Relaxed point defects in GeSnGa2Te2 (R3m)

Each is one defect in a periodic cell, named by the atoms that it adds and removes. Nearby atoms may have rearranged, and its site needn't be the most stable one. Unless it was free, the lattice is the bulk crystal's, which may come from another functional.

One interstitial Te atom (Ga16Ge8Sn8Te17, charge -1, atomic moments summing to 0.6 μB), loosely relaxed in r2SCAN+rVV10:
49
Lattice="2.0882 -10.8504 0 -10.4408 -3.6168 0 0 -4.8224 -11.8654" pbc="T T T"
Sn -4.227 -9.688 -11.75
Ge -6.305 -18.069 -11.395
Ge -4.205 -14.494 -11.385
Ge -0.069 -14.516 -11.403
Ge -8.419 -14.448 -11.419
Ge -0.001 -7.226 -11.411
Ge -1.989 -10.912 -11.32
Ge -6.427 -10.881 -11.193
Ge -4.26 -7.157 -11.214
Ga -8.452 -14.459 -8.977
Ga -4.225 -14.48 -8.955
Ga -0.084 -14.509 -8.964
Ga -8.394 -7.264 -8.979
Ga -0.038 -7.286 -8.985
Ga -2.048 -10.886 -8.9
Ga -6.435 -10.877 -8.792
Ga -4.256 -7.169 -8.8
Te -6.35 -15.693 -7.804
Te -4.238 -12.046 -7.773
Te -0.038 -4.868 -7.801
Te -0.002 -12.13 -7.68
Te -2.117 -8.452 -7.733
Te -6.354 -8.433 -7.654
Te -8.49 -12.123 -7.617
Te -4.242 -4.758 -7.613
Te -4.769 -14.071 -4.736
Te -1.781 -3.47 -4.592
Te -4.096 -7.38 -4.422
Te -2.134 -10.933 -4.317
Te -0.015 -7.185 -4.293
Te -8.235 -7.06 -4.314
Te -8.574 -14.376 -4.229
Te -6.428 -10.604 -4.241
Ga -4.341 -11.95 -3.188
Ga -8.451 -4.651 -3.169
Ga 0.09 -4.712 -3.197
Ga -0.113 -12.171 -3.084
Ga -8.392 -11.985 -3.059
Ga -2.074 -8.502 -3.144
Ga -6.201 -8.207 -3.036
Ga -2.856 -5.412 -2.815
Te -5.108 -4.075 -2.463
Sn -0.041 -4.782 -0.558
Sn -4.23 -12.074 -0.536
Sn -2.137 -8.457 -0.503
Sn -8.366 -4.781 -0.522
Sn -8.421 -12.059 -0.435
Sn -6.288 -8.407 -0.41
Sn -2.158 -1.28 -0.444

One interstitial Ge atom (Ga16Ge9Sn8Te16, charge -2), loosely relaxed in r2SCAN+rVV10:
49
Lattice="2.0882 -10.8504 0 -10.4408 -3.6168 0 0 -4.8224 -11.8654" pbc="T T T"
Ge -2.064 -10.811 -11.601
Ge -8.373 -14.474 -11.519
Ge -4.149 -14.49 -11.47
Ge 0.003 -7.299 -11.466
Ge -0.025 -14.366 -11.36
Ge -4.152 -7.237 -11.444
Ge -6.187 -18.109 -11.346
Ge -6.317 -10.913 -11.307
Ga -2.018 -10.843 -9.161
Ga -8.341 -14.481 -9.081
Ga -4.149 -14.537 -9.053
Ga 0.149 -14.504 -8.971
Ga -4.173 -7.258 -9.017
Ga 0.001 -7.172 -9.007
Ga -6.294 -10.913 -8.907
Ga -8.383 -7.318 -8.916
Ge 0.059 -4.878 -8.142
Te -6.252 -15.695 -7.851
Te -4.093 -12.093 -7.899
Te 0.006 -12.026 -7.861
Te -2.066 -8.487 -7.868
Te -8.374 -12.133 -7.784
Te -6.207 -8.484 -7.764
Te -4.168 -4.835 -7.842
Te -0.982 -4.315 -5.817
Te -8.311 -14.583 -4.353
Te -4.278 -14.434 -4.431
Te -2.114 -10.78 -4.436
Te 0.183 -7.485 -4.356
Te -8.067 -7.202 -4.379
Te -4.061 -7.185 -4.427
Te -6.216 -10.851 -4.309
Ga 0.177 -4.91 -3.482
Ga -4.103 -12.066 -3.157
Ga -2.022 -8.403 -3.179
Ga -8.222 -12.214 -3.072
Ga -6.068 -8.412 -3.124
Ga -8.321 -4.872 -3.091
Ga -0.068 -11.708 -3.001
Ga -4.55 -4.931 -3.045
Te -2.394 -3.465 -3.045
Sn 0.035 -4.819 -0.781
Sn -2.089 -8.431 -0.572
Sn -8.293 -12.115 -0.453
Sn -4.155 -12.081 -0.533
Sn -6.238 -8.45 -0.503
Sn -8.347 -4.835 -0.46
Sn -4.298 -4.861 -0.441
Sn -2.066 -1.097 -0.394

One interstitial Ge atom (Ga16Ge9Sn8Te16, charge -4), loosely relaxed in r2SCAN+rVV10:
49
Lattice="2.0882 -10.8504 0 -10.4408 -3.6168 0 0 -4.8224 -11.8654" pbc="T T T"
Ge -4.091 -7.179 -11.566
Ge -6.266 -10.83 -11.458
Ge -2.182 -10.732 -11.542
Ge -0.076 -7.149 -11.508
Ge -6.246 -18.041 -11.395
Ge -4.162 -14.42 -11.424
Ge -0.001 -14.601 -11.337
Ge -8.218 -14.417 -11.331
Ga -4.207 -7.229 -9.151
Ga -2.044 -10.683 -9.144
Ga 0.01 -7.172 -9.079
Ga -4.172 -14.48 -8.992
Ga -6.217 -10.869 -9.04
Ga -8.338 -7.218 -8.975
Ga -8.271 -14.325 -8.91
Ga 0.02 -14.282 -8.879
Ge 0.064 -11.787 -8.803
Te -4.089 -12.015 -7.873
Te -6.221 -8.485 -7.859
Te -2.103 -8.337 -7.86
Te -4.206 -4.924 -7.893
Te -8.29 -11.903 -7.772
Te 0.055 -4.824 -7.797
Te -6.235 -15.656 -7.733
Te -0.479 -12.847 -6.467
Te -4.167 -14.343 -4.386
Te -4.248 -7.244 -4.381
Te -2.034 -4.434 -4.383
Te -8.3 -14.381 -4.301
Te -6.329 -10.809 -4.311
Te -2.236 -10.603 -4.344
Te -8.393 -7.204 -4.283
Te 0.086 -7.359 -4.188
Ga -0.057 -12.412 -3.644
Ga -6.265 -8.427 -3.174
Ga -4.295 -4.884 -3.203
Ga -4.178 -11.923 -3.137
Ga -8.326 -4.736 -3.14
Ga -8.278 -12.127 -2.976
Ga -2.149 -8.363 -3.018
Ga 0.077 -4.981 -2.966
Sn -2.083 -1.151 -0.88
Sn -6.232 -8.402 -0.578
Sn -4.268 -4.751 -0.645
Sn -4.166 -12.016 -0.507
Sn -8.358 -4.779 -0.505
Sn -8.396 -12.03 -0.37
Sn -2.022 -8.391 -0.412
Sn 0.072 -4.81 -0.375

One interstitial Ga atom (Ga17Ge8Sn8Te16, charge +3), loosely relaxed in r2SCAN+rVV10:
49
Lattice="2.0882 -10.8504 0 -10.4408 -3.6168 0 0 -4.8224 -11.8654" pbc="T T T"
Ge -4.165 -14.421 -11.804
Ge -6.288 -18.052 -11.371
Ge -8.351 -14.468 -11.39
Ge 0 -14.479 -11.383
Ge -6.246 -10.869 -11.361
Ge -4.136 -7.213 -11.359
Ge -2.051 -10.877 -11.342
Ge -0.014 -7.255 -11.306
Ga -4.147 -14.452 -9.445
Ga -8.418 -14.371 -8.957
Ga 0.12 -14.383 -8.959
Ga -6.382 -10.88 -8.924
Ga -1.934 -10.849 -8.908
Ga -8.345 -7.41 -8.94
Ga -4.201 -7.398 -8.931
Ga -0.053 -7.258 -8.884
Te -6.139 -15.637 -7.995
Te -4.248 -4.788 -7.953
Te -4.15 -12.189 -7.908
Te -8.387 -12.061 -7.652
Te -6.264 -8.516 -7.661
Te -0.014 -4.847 -7.671
Te 0.083 -12.069 -7.641
Te -2.105 -8.49 -7.646
Ga -4.165 -14.52 -6.44
Te -8.395 -7.15 -4.365
Te 0.076 -7.156 -4.386
Te -8.338 -14.414 -4.296
Te -6.242 -10.796 -4.325
Te -2.053 -10.817 -4.334
Te -4.148 -7.186 -4.326
Te -2.078 -3.583 -4.301
Te -4.167 -14.486 -3.848
Ga -1.979 -8.374 -3.195
Ga -6.296 -8.345 -3.175
Ga -8.326 -11.994 -3.099
Ga 0.018 -12.026 -3.082
Ga 0.032 -4.801 -3.1
Ga -4.145 -11.843 -3.046
Ga -8.533 -4.894 -2.963
Ga -3.963 -4.906 -2.969
Sn -6.348 -8.393 -0.563
Sn -1.989 -8.392 -0.575
Sn -8.371 -12.042 -0.459
Sn -0.002 -4.807 -0.451
Sn -4.162 -12.113 -0.448
Sn -2.051 -1.205 -0.444
Sn -8.371 -4.825 -0.328
Sn -4.144 -4.828 -0.339

One interstitial Ga atom (Ga17Ge8Sn8Te16, charge +2, atomic moments summing to 0.6 μB), relaxed in r2SCAN+rVV10:
49
Lattice="2.0882 -10.8504 0 -10.4408 -3.6168 0 0 -4.8224 -11.8654" pbc="T T T"
Ge -4.164 -14.396 -11.656
Ge -6.287 -18.062 -11.414
Ge -8.362 -14.456 -11.425
Ge 0.012 -14.47 -11.408
Ge -6.259 -10.851 -11.404
Ge -4.139 -7.218 -11.393
Ge -2.009 -10.882 -11.337
Ge -0.027 -7.268 -11.303
Ga -4.149 -14.44 -9.29
Ga -8.413 -14.414 -8.995
Ga 0.078 -14.431 -8.981
Ga -6.35 -10.881 -8.975
Ga -8.359 -7.364 -8.989
Ga -4.184 -7.352 -8.967
Ga -1.95 -10.855 -8.918
Ga -0.047 -7.273 -8.886
Te -6.205 -15.668 -7.964
Te -4.152 -12.111 -7.877
Te -4.211 -4.815 -7.906
Te -8.368 -12.08 -7.7
Te 0.075 -12.092 -7.673
Te -6.269 -8.497 -7.735
Te -2.109 -8.488 -7.669
Te -0.004 -4.849 -7.713
Ga -4.207 -14.503 -6.27
Te -8.365 -7.164 -4.394
Te 0.055 -7.164 -4.39
Te -8.34 -14.425 -4.338
Te -6.234 -10.804 -4.342
Te -2.055 -10.818 -4.341
Te -4.147 -7.188 -4.342
Te -2.087 -3.577 -4.341
Te -6.239 -3.641 -3.595
Ga -6.274 -8.361 -3.169
Ga -2.001 -8.381 -3.181
Ga -8.325 -12.004 -3.128
Ga 0.024 -12.028 -3.099
Ga 0.028 -4.779 -3.146
Ga -4.141 -11.81 -3.008
Ga -8.565 -4.919 -2.97
Ga -3.916 -4.929 -2.946
Sn -6.323 -8.4 -0.552
Sn -2.011 -8.401 -0.557
Sn -8.366 -12.034 -0.495
Sn 0 -4.797 -0.501
Sn -2.048 -1.202 -0.461
Sn -4.163 -12.056 -0.414
Sn -8.403 -4.837 -0.36
Sn -4.109 -4.846 -0.332

Te in place of one Ge atom (Ga16Ge7Sn8Te17, charge +1, atomic moments summing to 0.6 μB), relaxed in r2SCAN+rVV10:
48
Lattice="2.0882 -10.8504 0 -10.4408 -3.6168 0 0 -4.8224 -11.8654" pbc="T T T"
Ge -6.26 -18.112 -11.36
Ge -8.371 -14.45 -11.369
Ge -6.269 -10.849 -11.388
Ge -4.211 -7.223 -11.374
Ge 0.028 -7.236 -11.356
Ge -4.208 -14.496 -11.345
Te -0.013 -14.455 -11.329
Ge -2.083 -10.809 -11.35
Ga -6.279 -10.874 -8.965
Ga -8.347 -14.506 -8.939
Ga -4.163 -14.502 -8.914
Ga -2.087 -10.887 -8.918
Ga -8.352 -7.258 -8.926
Ga -4.179 -7.264 -8.943
Ga -0.005 -7.271 -8.923
Ga -0.01 -14.504 -8.539
Te -8.336 -12.099 -7.759
Te -4.178 -12.086 -7.754
Te -6.248 -8.482 -7.762
Te -6.263 -15.704 -7.742
Te -2.095 -8.467 -7.745
Te 0.021 -11.953 -7.626
Te -4.291 -4.95 -7.615
Te 0.122 -4.926 -7.623
Te -8.335 -14.441 -4.358
Te -6.232 -10.783 -4.375
Te -4.168 -14.428 -4.301
Te -2.105 -10.817 -4.331
Te -8.331 -7.202 -4.315
Te -4.193 -7.188 -4.321
Te -0.003 -7.18 -4.34
Te -2.088 -3.614 -4.348
Ga -8.325 -12.023 -3.224
Ga 0.018 -12.024 -3.203
Ga -2.074 -8.409 -3.18
Ga -4.19 -12.018 -3.113
Ga -6.241 -8.42 -3.09
Ga -8.332 -4.794 -3.111
Ga -4.155 -4.793 -3.09
Ga 0.023 -4.775 -3.114
Sn -8.184 -11.956 -0.605
Sn -2.299 -8.317 -0.572
Sn -2.087 -1.395 -0.589
Sn -4.199 -12.051 -0.489
Sn -6.274 -8.433 -0.459
Sn -8.354 -4.824 -0.489
Sn -4.188 -4.81 -0.462
Sn -0.006 -4.814 -0.485

Ge in place of one Te atom (Ga16Ge9Sn8Te15, charge -1, atomic moments summing to 0.5 μB), relaxed in r2SCAN+rVV10:
48
Lattice="2.0882 -10.8504 0 -10.4408 -3.6168 0 0 -4.8224 -11.8654" pbc="T T T"
Ge -6.266 -18.092 -11.369
Ge -8.384 -14.463 -11.374
Ge -4.173 -14.475 -11.373
Ge -0.01 -14.502 -11.404
Ge -6.254 -10.843 -11.402
Ge -2.097 -10.825 -11.401
Ge -4.155 -7.254 -11.423
Ge -0.025 -7.24 -11.406
Ga -0.001 -14.522 -8.97
Ga -6.256 -10.873 -8.978
Ga -2.092 -10.876 -8.974
Ga -4.161 -7.278 -8.99
Ga -0.016 -7.258 -8.973
Ga -8.372 -14.5 -8.949
Ga -4.174 -14.503 -8.949
Ga -8.36 -7.268 -8.943
Te -8.351 -12.075 -7.763
Te -6.248 -8.472 -7.751
Te -6.266 -15.705 -7.738
Te -4.17 -12.087 -7.747
Te -0.012 -12.113 -7.745
Te -2.081 -8.473 -7.739
Te -4.165 -4.874 -7.743
Te -0.007 -4.858 -7.717
Te -8.333 -14.406 -4.276
Te -4.187 -14.43 -4.29
Te -6.266 -10.809 -4.263
Te -2.105 -10.802 -4.283
Te -8.335 -7.205 -4.259
Te -4.185 -7.222 -4.275
Te 0.011 -7.213 -4.262
Ge -2.092 -3.577 -4.224
Ga 0.02 -12.171 -3.235
Ga -4.025 -4.721 -3.212
Ga -0.147 -4.698 -3.188
Ga -8.343 -12.021 -3.053
Ga -4.161 -12.037 -3.078
Ga -2.08 -8.41 -3.075
Ga -8.333 -4.789 -3.082
Ga -6.251 -8.401 -3.048
Sn -2.092 -1.216 -0.559
Sn -8.367 -4.826 -0.453
Sn -4.182 -4.826 -0.55
Sn -0.009 -4.817 -0.526
Sn -8.36 -12.055 -0.43
Sn -4.175 -12.063 -0.446
Sn -6.277 -8.448 -0.425
Sn -2.092 -8.425 -0.445

Ga in place of one Te atom (Ga17Ge8Sn8Te15, charge -3), loosely relaxed in r2SCAN+rVV10:
48
Lattice="2.0882 -10.8504 0 -10.4408 -3.6168 0 0 -4.8224 -11.8654" pbc="T T T"
Ge -6.266 -18.1 -11.369
Ge -4.156 -14.487 -11.366
Ge -8.443 -14.447 -11.368
Ge -6.235 -10.844 -11.392
Ge -2.077 -10.822 -11.376
Ge -4.12 -7.298 -11.419
Ge -0.058 -7.277 -11.411
Ge -0.014 -14.523 -11.338
Ga -6.281 -10.901 -8.971
Ga -4.178 -7.29 -8.996
Ga -0.027 -7.286 -8.989
Ga -8.425 -14.527 -8.927
Ga -4.165 -14.512 -8.946
Ga -0.006 -14.515 -8.904
Ga -2.057 -10.897 -8.946
Ga -8.351 -7.279 -8.947
Te -6.261 -15.709 -7.745
Te -8.379 -12.097 -7.734
Te -4.18 -12.094 -7.742
Te -6.254 -8.497 -7.735
Te -2.094 -8.481 -7.72
Te -4.183 -4.898 -7.71
Te 0.02 -4.886 -7.718
Te -0.007 -12.139 -7.594
Ga -2.105 -3.513 -4.905
Te -8.347 -14.425 -4.211
Te -4.178 -14.441 -4.228
Te -6.283 -10.824 -4.207
Te -2.102 -10.829 -4.236
Te -8.34 -7.215 -4.195
Te -4.181 -7.226 -4.226
Te 0 -7.225 -4.235
Ga 0.028 -12.435 -3.281
Ga -3.756 -4.597 -3.307
Ga -0.399 -4.57 -3.323
Ga -4.158 -12.05 -3.062
Ga -2.084 -8.437 -3.073
Ga -8.333 -4.788 -3.06
Ga -8.382 -12.045 -3.028
Ga -6.246 -8.397 -3.02
Sn -4.155 -4.862 -0.61
Sn -0.036 -4.823 -0.639
Sn -2.096 -1.199 -0.598
Sn -8.38 -12.055 -0.402
Sn -4.148 -12.089 -0.428
Sn -6.287 -8.467 -0.391
Sn -2.07 -8.422 -0.434
Sn -8.381 -4.855 -0.428

Ga in place of one Te atom (Ga17Ge8Sn8Te15, charge -2, atomic moments summing to 0.5 μB), relaxed in r2SCAN+rVV10:
48
Lattice="2.0882 -10.8504 0 -10.4408 -3.6168 0 0 -4.8224 -11.8654" pbc="T T T"
Ge -6.266 -18.111 -11.368
Ge -4.163 -14.492 -11.373
Ge -0.009 -14.524 -11.377
Ge -6.251 -10.858 -11.388
Ge -2.095 -10.822 -11.409
Ge -4.132 -7.285 -11.444
Ge -0.054 -7.267 -11.426
Ge -8.401 -14.471 -11.346
Ga -6.282 -10.907 -8.97
Ga -2.086 -10.886 -8.981
Ga -4.165 -7.288 -9.014
Ga -0.035 -7.27 -8.995
Ga -8.38 -14.516 -8.921
Ga -4.166 -14.522 -8.95
Ga 0.001 -14.511 -8.946
Ga -8.362 -7.285 -8.941
Te -4.174 -12.104 -7.753
Te -6.247 -8.493 -7.76
Te -6.254 -15.724 -7.728
Te -8.383 -12.087 -7.743
Te -0.016 -12.113 -7.69
Te -2.093 -8.483 -7.742
Te -4.162 -4.892 -7.736
Te -0.004 -4.876 -7.707
Te -8.334 -14.4 -4.261
Te -4.214 -14.438 -4.274
Te -2.119 -10.788 -4.273
Te -4.197 -7.237 -4.262
Te 0.022 -7.24 -4.252
Ga -2.1 -3.571 -4.341
Te -6.271 -10.813 -4.239
Te -8.313 -7.217 -4.242
Ga 0.013 -12.212 -3.303
Ga -3.99 -4.705 -3.277
Ga -0.186 -4.69 -3.259
Ga -4.161 -12.045 -3.074
Ga -2.087 -8.408 -3.069
Ga -8.349 -4.799 -3.071
Ga -8.344 -12.035 -3.036
Ga -6.245 -8.405 -3.028
Sn -4.194 -4.857 -0.598
Sn -0.001 -4.839 -0.581
Sn -2.097 -1.206 -0.613
Sn -8.366 -12.063 -0.412
Sn -4.163 -12.087 -0.44
Sn -6.283 -8.468 -0.404
Sn -2.079 -8.429 -0.436
Sn -8.377 -4.856 -0.441

Sn in place of one Te atom (Ga16Ge8Sn9Te15, charge -2), relaxed in r2SCAN+rVV10:
48
Lattice="2.0882 -10.8504 0 -10.4408 -3.6168 0 0 -4.8224 -11.8654" pbc="T T T"
Ge -6.264 -18.09 -11.38
Ge -4.163 -14.476 -11.375
Ge -8.403 -14.444 -11.371
Ge -6.25 -10.841 -11.385
Ge -2.083 -10.821 -11.391
Ge -4.139 -7.27 -11.416
Ge -0.043 -7.258 -11.405
Ge -0.006 -14.489 -11.347
Ga -4.171 -14.498 -8.956
Ga -6.277 -10.886 -8.965
Ga -2.08 -10.868 -8.967
Ga -8.343 -7.264 -8.959
Ga -4.181 -7.276 -8.994
Ga -0.019 -7.277 -8.985
Ga -8.386 -14.498 -8.943
Ga -0.003 -14.493 -8.919
Te -6.259 -15.701 -7.747
Te -8.367 -12.083 -7.736
Te -4.173 -12.082 -7.748
Te -0.007 -12.084 -7.682
Te -6.253 -8.48 -7.741
Te -2.094 -8.467 -7.731
Te -4.185 -4.88 -7.739
Te 0.024 -4.872 -7.746
Sn -2.088 -3.547 -4.721
Te -4.202 -14.441 -4.25
Te -2.105 -10.799 -4.255
Te -8.347 -14.41 -4.229
Te -6.267 -10.817 -4.234
Te -8.319 -7.21 -4.231
Te -4.183 -7.224 -4.241
Te 0.02 -7.227 -4.248
Ga 0.011 -12.233 -3.197
Ga -3.953 -4.682 -3.216
Ga -0.194 -4.676 -3.222
Ga -4.155 -12.042 -3.071
Ga -2.078 -8.415 -3.068
Ga -8.347 -4.791 -3.061
Ga -8.351 -12.033 -3.037
Ga -6.241 -8.401 -3.034
Sn -4.175 -4.844 -0.558
Sn -0.014 -4.82 -0.572
Sn -2.095 -1.182 -0.545
Sn -4.159 -12.071 -0.441
Sn -8.368 -12.044 -0.415
Sn -6.275 -8.448 -0.413
Sn -2.077 -8.42 -0.436
Sn -8.376 -4.84 -0.434

Sn in place of one Te atom (Ga16Ge8Sn9Te15, charge -1, atomic moments summing to 0.6 μB), loosely relaxed in r2SCAN+rVV10:
48
Lattice="2.0882 -10.8504 0 -10.4408 -3.6168 0 0 -4.8224 -11.8654" pbc="T T T"
Ge -6.267 -18.095 -11.358
Ge -8.388 -14.462 -11.361
Ge -4.172 -14.475 -11.367
Ge -0.009 -14.499 -11.399
Ge -6.254 -10.843 -11.396
Ge -2.094 -10.823 -11.403
Ge -4.156 -7.256 -11.426
Ge -0.028 -7.243 -11.407
Ga -0.004 -14.521 -8.966
Ga -6.263 -10.876 -8.973
Ga -2.096 -10.871 -8.975
Ga -4.161 -7.291 -8.992
Ga -0.019 -7.272 -8.972
Ga -8.373 -14.501 -8.937
Ga -4.175 -14.503 -8.946
Ga -8.353 -7.265 -8.932
Te -8.356 -12.075 -7.751
Te -4.172 -12.085 -7.75
Te -6.264 -15.704 -7.73
Te -0.019 -12.111 -7.736
Te -6.245 -8.475 -7.745
Te -2.083 -8.475 -7.728
Te -4.167 -4.884 -7.746
Te -0.009 -4.865 -7.72
Sn -2.087 -3.567 -4.463
Te -8.321 -14.383 -4.268
Te -4.224 -14.428 -4.281
Te -6.261 -10.81 -4.25
Te -2.12 -10.767 -4.275
Te -8.298 -7.21 -4.253
Te -4.2 -7.24 -4.273
Te 0.036 -7.242 -4.258
Ga 0.018 -12.088 -3.232
Ga -4.081 -4.751 -3.217
Ga -0.085 -4.735 -3.196
Ga -4.159 -12.036 -3.071
Ga -2.085 -8.384 -3.071
Ga -8.349 -4.795 -3.071
Ga -8.327 -12.021 -3.036
Ga -6.241 -8.411 -3.033
Sn -4.184 -4.831 -0.55
Sn -2.094 -1.212 -0.556
Sn -0.004 -4.82 -0.532
Sn -8.357 -12.052 -0.418
Sn -4.178 -12.063 -0.439
Sn -6.279 -8.45 -0.414
Sn -2.091 -8.424 -0.442
Sn -8.368 -4.828 -0.444

Sn in place of one Ga atom (Ga15Ge8Sn9Te16, charge -1), relaxed in r2SCAN+rVV10:
48
Lattice="2.0882 -10.8504 0 -10.4408 -3.6168 0 0 -4.8224 -11.8654" pbc="T T T"
Ge -8.429 -14.432 -11.464
Ge -4.194 -14.459 -11.364
Ge -6.257 -10.859 -11.371
Ge -2.037 -10.812 -11.406
Ge -0.02 -7.296 -11.372
Ge -4.18 -7.242 -11.365
Ge -6.285 -18.087 -11.332
Ge -0.001 -14.482 -11.328
Ga -8.39 -14.472 -9.037
Ga -6.247 -10.893 -8.956
Ga -2.085 -10.853 -8.98
Ga -4.2 -14.475 -8.946
Ga -0.012 -14.499 -8.902
Ga -8.363 -7.257 -8.91
Ga -4.18 -7.266 -8.947
Ga -0.02 -7.288 -8.943
Te -6.307 -15.669 -7.777
Te -8.337 -12.098 -7.759
Te 0.007 -12.059 -7.752
Te -4.155 -12.075 -7.732
Te -6.255 -8.49 -7.738
Te -2.105 -8.475 -7.716
Te -4.213 -4.859 -7.727
Te 0.001 -4.871 -7.689
Te 0.013 -7.732 -4.459
Te -7.87 -6.927 -4.475
Te -2.492 -3.353 -4.488
Te -8.32 -14.553 -4.241
Te -4.262 -14.388 -4.226
Te -6.267 -10.832 -4.243
Te -2.173 -10.783 -4.227
Te -4.058 -7.19 -4.24
Sn 0.059 -4.808 -3.734
Ga -8.316 -12.142 -3.064
Ga -0.064 -11.999 -3.065
Ga -6.156 -8.39 -3.081
Ga -4.233 -4.754 -3.078
Ga -4.163 -12.038 -3.022
Ga -2.04 -8.423 -3
Ga -8.33 -4.823 -2.993
Sn -0.033 -4.79 -0.71
Sn -6.283 -8.441 -0.46
Sn -4.173 -4.826 -0.451
Sn -8.369 -12.059 -0.436
Sn -4.194 -12.056 -0.406
Sn -2.086 -8.426 -0.392
Sn -8.378 -4.834 -0.383
Sn -2.091 -1.208 -0.433

Te in place of one Ge atom (Ga32Ge15Sn16Te33, charge +2), relaxed in r2SCAN+rVV10:
96
Lattice="8.3526 -4.8224 -11.8654 0 9.6448 -11.8654 8.3526 4.8224 11.8654" pbc="T T T"
Te 8.364 4.804 -19.621
Te 8.344 2.429 -16.162
Te 6.262 6.043 -16.161
Te 10.431 6.044 -16.161
Ga 8.346 4.84 -14.94
Sn 8.354 -2.413 -12.336
Sn 6.275 1.215 -12.335
Sn 10.408 1.22 -12.335
Sn 4.182 4.836 -12.328
Sn 8.339 4.826 -12.326
Sn 12.495 4.841 -12.331
Sn 2.08 8.44 -12.333
Sn 6.254 8.426 -12.329
Sn 10.434 8.423 -12.334
Sn 14.619 8.435 -12.335
Ge 8.344 -0.012 -11.374
Ge 6.254 3.617 -11.374
Ge 10.425 3.621 -11.373
Ge 4.161 7.241 -11.375
Ge 8.343 7.236 -11.375
Ge 12.532 7.245 -11.375
Ga 8.359 -0.004 -8.956
Ga 6.28 3.608 -8.958
Ga 10.428 3.61 -8.957
Ga 4.19 7.215 -8.958
Ga 8.356 7.207 -8.959
Ga 12.526 7.212 -8.957
Ga 4.221 0.003 -8.943
Ga 12.5 0.012 -8.942
Ga 2.125 3.617 -8.946
Ga 14.583 3.62 -8.941
Ga 6.271 10.805 -8.949
Ga 10.451 10.793 -8.945
Te 6.281 -1.226 -7.744
Te 10.439 -1.222 -7.746
Te 4.188 2.4 -7.747
Te 8.354 2.4 -7.743
Te 12.518 2.407 -7.743
Te 2.097 6.018 -7.746
Te 6.27 6.014 -7.747
Te 10.441 6.016 -7.747
Te 14.621 6.023 -7.744
Te 4.18 9.629 -7.748
Te 8.358 9.626 -7.75
Te 12.545 9.625 -7.746
Te 4.174 0.01 -4.301
Te 8.349 0.01 -4.296
Te 12.529 0.007 -4.302
Te 2.081 3.635 -4.305
Te 6.25 3.63 -4.308
Te 10.454 3.624 -4.321
Te 14.62 3.631 -4.306
Te 4.156 7.26 -4.302
Te 8.349 7.259 -4.313
Te 12.536 7.257 -4.3
Te 6.257 10.864 -4.299
Te 10.44 10.864 -4.299
Ga 8.354 2.441 -3.165
Ga 6.259 6.049 -3.165
Ga 10.435 6.039 -3.169
Ga 6.253 -1.193 -3.079
Ga 10.446 -1.192 -3.084
Ga 4.154 2.416 -3.102
Ga 12.546 2.415 -3.106
Ga 2.072 6.039 -3.086
Ga 14.62 6.036 -3.086
Ga 4.169 9.673 -3.081
Ga 8.35 9.677 -3.098
Ga 12.526 9.672 -3.078
Sn 8.364 2.171 -0.554
Sn 10.66 6.138 -0.555
Sn 6.024 6.163 -0.554
Sn 4.154 2.402 -0.49
Sn 12.561 2.39 -0.494
Sn 8.347 9.66 -0.487
Ge 2.08 1.199 0.488
Ge 6.215 1.196 0.5
Ge 10.5 1.191 0.506
Ge 14.634 1.193 0.49
Ge 4.118 4.788 0.508
Te 8.329 4.838 0.504
Ge 12.571 4.773 0.507
Ge 6.259 8.499 0.509
Ge 10.425 8.483 0.503
Ge 8.35 12.058 0.488
Ga 2.096 1.19 2.906
Ga 14.631 1.187 2.908
Ga 8.361 12.037 2.907
Ga 8.359 4.805 3.205
Te 6.222 3.585 4.135
Te 10.495 3.573 4.129
Te 8.351 7.269 4.133
Te 8.353 4.837 7.566
Ga 6.269 3.632 8.782
Ga 10.436 3.632 8.784
Ga 8.352 7.246 8.781
